Hexagonal Mg3Sc3CuGe2 from first principles

The starting structure is a guess, made by putting other elements into another crystal's structure, and relaxing or resizing it with learned potentials.

The geometry is from r2SCAN (VASP, 500 eV cutoff) under symmetry constraints. Values from the machine-learned potential PET-OMAD-S follow a separate relaxation.

Computing times, on virtual CPUs of a shared Intel Xeon server
Method | k-points | One run
r2SCAN (VASP) | 6×6×9 | not given
r2SCAN (GPAW) | 6×6×9 | 9.9 min on 8 CPUs
PET-OMAD-S | n/a | under 1 s on 1 CPU
One run is the wall time to compute the 9-atom cell from scratch, at fixed geometry with those k-points, plus any analysis of its bands, orbitals and charges, which differs between methods.

The density of states is a broadened average over interpolated bands, and can be 20% or more from the value at the Fermi level itself.

The crystal is hexagonal (P-62m). Its primitive cell in POSCAR format:
Mg3Sc3CuGe2
1.0
6.9709 0 0
-3.4854 6.037 0
0 0 4.0501
Mg Sc Cu Ge
3 3 1 2
Direct
0 0.244 0.5
0.244 0 0.5
0.756 0.756 0.5
0 0.584 0
0.584 0 0
0.416 0.416 0
0 0 0
0.6667 0.3333 0.5
0.3333 0.6667 0.5

At 0 K, PET-OMAD-S finds no imaginary vibration in a supercell of 72 atoms.

Property | Method and value
Formation energy (eV/atom) | r2SCAN gives −0.561, PET-OMAD-S gives −0.523
Volume per atom (Å³) | r2SCAN gives 18.94, PET-OMAD-S gives 18.58
Bulk modulus (GPa) | PET-OMAD-S gives 73
Density of states at E_F (states/eV per atom) | r2SCAN gives 0.34

It has no band gap in r2SCAN, and the states at the Fermi level are mainly Sc d.